Relaxed structures: Pn-3m Ag2O(110) on P4mm BaTiO3(110)

2 cells of Ag2O(110) on 3 of BaTiO3(110), with [1-10] along [1-11]; the film is strained by +4.6% and +3.0% in the plane and −7.6% along its normal. The learned potential PET-MAD placed the film on the substrate, for up to three pairs of terminations. DFT then relaxed up to 6 Å on each side of the interface, with the rest of the substrate held and the rest of the film rigid, and the same atoms of each slab alone.

The interface (56 Ag, 21 Ba, 91 O and 21 Ti atoms), relaxed in r2SCAN+rVV10:
189
Lattice="4.0379 5.6231 0 -8.0758 5.6231 0 0 0 53.76" pbc="T T F"
O -6.103 7.019 6.67
O -2.065 7.019 6.67
O 1.973 7.019 6.67
Ba -4.04 5.618 7.691
Ba -0.002 5.618 7.691
Ba -4.04 11.241 7.691
Ti -1.979 2.592 7.934
O -4.111 2.929 7.853
O -0.074 2.929 7.853
Ti -6.017 8.215 7.934
Ti -1.979 8.215 7.934
O -4.111 8.552 7.853
O -6.12 4.353 9.177
O -2.082 4.353 9.177
O 1.956 4.353 9.177
O -2.053 1.456 9.341
O -6.091 7.079 9.341
O -2.053 7.079 9.341
Ti -5.972 5.542 10.647
Ti -1.935 5.542 10.647
Ti 2.103 5.542 10.647
O -4.129 5.612 10.645
O -0.091 5.612 10.645
O 3.947 5.612 10.645
Ba 0.016 2.79 10.69
Ba -4.022 8.413 10.69
Ba 0.016 8.413 10.69
O -2.063 4.217 12.073
O 1.974 4.217 12.073
O -6.101 7.029 12.073
O -2.063 7.029 12.073
O 1.974 7.029 12.073
O -2.063 9.841 12.073
Ti -1.951 2.812 13.479
O -0.085 2.812 13.479
Ba -8.063 5.623 13.479
Ba -4.025 5.623 13.479
Ba 0.013 5.623 13.479
Ti -5.989 8.435 13.479
O -4.123 8.435 13.479
Ti -1.951 8.435 13.479
O -0.085 8.435 13.479
O -2.063 4.217 14.884
O 1.974 4.217 14.884
O -6.101 7.029 14.884
O -2.063 7.029 14.884
O 1.974 7.029 14.884
O -2.063 9.841 14.884
Ba -4.025 2.812 16.29
Ba 0.013 2.812 16.29
Ti -5.989 5.623 16.29
O -4.123 5.623 16.29
Ti -1.951 5.623 16.29
O -0.085 5.623 16.29
Ti 2.087 5.623 16.29
O 3.953 5.623 16.29
Ba -4.025 8.435 16.29
O -2.063 4.217 17.696
O 1.974 4.217 17.696
O -6.101 7.029 17.696
O -2.063 7.029 17.696
O 1.974 7.029 17.696
O -2.063 9.841 17.696
Ti -1.951 2.812 19.102
O -0.085 2.812 19.102
Ba -8.063 5.623 19.102
Ba -4.025 5.623 19.102
Ba 0.013 5.623 19.102
Ti -5.989 8.435 19.102
O -4.123 8.435 19.102
Ti -1.951 8.435 19.102
O -0.085 8.435 19.102
O -2.059 4.233 20.543
O 1.974 4.241 20.545
O -6.111 7.074 20.486
O -2.069 7.08 20.476
O 1.968 7.061 20.494
O -2.067 9.868 20.549
Ba -4.019 2.838 21.873
Ba 0.002 2.829 21.884
Ti -5.943 5.588 21.944
Ti 2.097 5.595 21.913
O -4.132 5.66 21.886
O -0.096 5.65 21.922
O 3.922 5.657 21.926
Ba -4.019 8.443 21.875
Ti -1.942 5.577 21.956
O -6.118 7.119 23.224
O -2.02 7.149 23.215
O -2.072 1.501 23.263
O -6.141 4.397 23.44
O -2.103 4.445 23.434
O 1.959 4.39 23.434
Ti -5.991 8.334 24.537
Ti -1.939 8.344 24.533
Ti -2.01 2.737 24.59
O -4.108 2.975 24.639
O -0.113 3.025 24.631
O -4.127 8.533 24.685
Ba -0.049 0.04 24.918
Ba 0.022 5.694 24.953
Ba -4.073 5.722 25.619
O -1.998 1.647 25.996
O -2.021 7.215 25.959
O -6.279 7.286 25.963
Ag 0.072 2.515 27.218
O -3.626 3.779 27.617
O 0.215 5.122 27.567
O -4.277 10.845 27.586
Ag -1.862 8.565 27.657
Ag -1.716 4.484 27.928
Ag 0.637 7.234 27.968
Ag -4.537 8.824 27.962
O -4.483 6.754 28.08
Ag -6.378 5.838 28.168
Ag -0.906 0.764 29.202
Ag 1.098 4.238 29.228
Ag -4.413 4.124 29.546
Ag -3.001 6.666 29.493
O -1.622 2.018 30.73
O 2.255 3.307 30.72
Ag -1.524 4.106 30.872
O -5.929 4.758 30.92
O -1.493 6.21 30.865
Ag -5.938 6.854 30.932
Ag 0.423 7.012 30.858
Ag -3.813 9.552 30.864
Ag -0.663 1.25 32.385
Ag -4.701 4.061 32.385
Ag 1.335 4.059 32.392
Ag -2.702 6.871 32.392
O -3.599 3.305 33.938
Ag -1.683 4.053 33.941
O 0.227 4.819 33.941
O -7.636 6.116 33.938
Ag -5.721 6.865 33.941
Ag 0.332 6.874 33.937
O -3.811 7.63 33.941
Ag -3.706 9.685 33.937
Ag -0.683 1.248 35.481
Ag -4.721 4.059 35.481
Ag 1.356 4.061 35.474
Ag -2.682 6.873 35.474
O -1.792 2.007 37.03
Ag -1.687 4.062 37.026
O -5.83 4.819 37.03
O -1.58 6.116 37.027
Ag -5.725 6.874 37.026
Ag 0.336 6.865 37.03
O -5.617 8.928 37.027
Ag -3.702 9.677 37.03
Ag -0.663 1.25 38.563
Ag -4.701 4.061 38.563
Ag 1.335 4.059 38.57
Ag -2.702 6.871 38.57
O -3.599 3.305 40.115
Ag -1.683 4.053 40.119
O 0.227 4.819 40.119
O -7.636 6.116 40.115
Ag -5.721 6.865 40.119
Ag 0.332 6.874 40.115
O -3.811 7.63 40.119
Ag -3.706 9.685 40.115
Ag -0.683 1.248 41.658
Ag -4.721 4.059 41.658
Ag 1.356 4.061 41.651
Ag -2.682 6.873 41.651
O -1.797 2.025 43.187
Ag -1.716 4.103 43.22
O -5.835 4.837 43.187
Ag -5.754 6.915 43.22
Ag 0.302 6.892 43.221
Ag -3.736 9.704 43.221
O 2.38 3.373 43.302
O -1.658 6.185 43.302
Ag -0.455 1.137 44.566
Ag -4.493 3.948 44.566
Ag 1.192 4.168 44.829
Ag -2.846 6.98 44.829
Ag -1.89 4.32 46.245
Ag 0.013 6.982 46.247
Ag -5.928 7.132 46.245
Ag -4.025 9.794 46.247
O 0.041 4.952 46.322
O -3.997 7.764 46.322
O 0.298 0.592 46.503
O -3.74 3.403 46.503
Ag -1.486 1.764 47.028
Ag -5.524 4.575 47.028

The strained slab of Pn-3m Ag2O(110) alone (56 Ag and 28 O atoms), relaxed in r2SCAN+rVV10:
84
Lattice="4.0379 5.6231 0 -8.0758 5.6231 0 0 0 33.6" pbc="T T F"
Ag 0.314 2.629 6.947
Ag -1.694 8.242 6.941
O -3.679 3.25 7.249
O -3.753 7.631 7.25
O 0.189 4.749 7.272
O -7.622 6.133 7.275
Ag -1.859 4.257 7.56
Ag -5.577 6.635 7.557
Ag 0.583 6.79 7.559
Ag -3.963 9.714 7.553
Ag -0.708 0.996 8.959
Ag -4.53 4.127 8.956
Ag 1.349 4.258 8.956
Ag -2.912 6.754 8.963
O -1.85 1.859 10.483
Ag -1.789 3.933 10.535
O -5.745 4.875 10.483
O -1.697 6.008 10.492
Ag 0.25 6.731 10.541
Ag -5.651 6.95 10.534
O -5.594 9.025 10.49
Ag -3.653 9.773 10.542
Ag -0.685 1.223 12.049
Ag -4.723 4.035 12.049
Ag 1.314 4.033 12.055
Ag -2.724 6.844 12.055
O -3.621 3.278 13.601
Ag -1.705 4.027 13.605
O 0.205 4.792 13.604
O -7.658 6.09 13.601
Ag -5.743 6.838 13.605
Ag 0.31 6.847 13.601
O -3.833 7.604 13.604
Ag -3.728 9.659 13.601
Ag -0.705 1.221 15.144
Ag -4.743 4.033 15.144
Ag 1.334 4.035 15.137
Ag -2.704 6.846 15.137
O -1.814 1.98 16.693
Ag -1.709 4.035 16.689
O -5.852 4.792 16.693
O -1.601 6.09 16.69
Ag -5.747 6.847 16.689
Ag 0.314 6.838 16.693
O -5.639 8.901 16.69
Ag -3.724 9.65 16.693
Ag -0.685 1.223 18.226
Ag -4.723 4.035 18.226
Ag 1.314 4.033 18.233
Ag -2.724 6.844 18.233
O -3.621 3.278 19.779
Ag -1.705 4.027 19.782
O 0.205 4.792 19.782
O -7.658 6.09 19.779
Ag -5.743 6.838 19.782
Ag 0.31 6.847 19.778
O -3.833 7.604 19.782
Ag -3.728 9.659 19.778
Ag -0.705 1.221 21.322
Ag -4.743 4.033 21.322
Ag 1.334 4.035 21.315
Ag -2.704 6.846 21.315
O -1.819 1.999 22.85
Ag -1.738 4.077 22.883
O -5.857 4.81 22.85
Ag -5.776 6.888 22.883
Ag 0.28 6.866 22.884
Ag -3.758 9.678 22.884
O 2.358 3.347 22.965
O -1.68 6.158 22.965
Ag -0.477 1.11 24.229
Ag -4.515 3.921 24.229
Ag 1.17 4.142 24.493
Ag -2.868 6.953 24.493
Ag -1.912 4.293 25.908
Ag -0.009 6.956 25.91
Ag -5.95 7.105 25.908
Ag -4.047 9.767 25.91
O 0.019 4.926 25.985
O -4.019 7.737 25.985
O 0.276 0.565 26.166
O -3.762 3.377 26.166
Ag -1.509 1.737 26.691
Ag -5.546 4.549 26.691
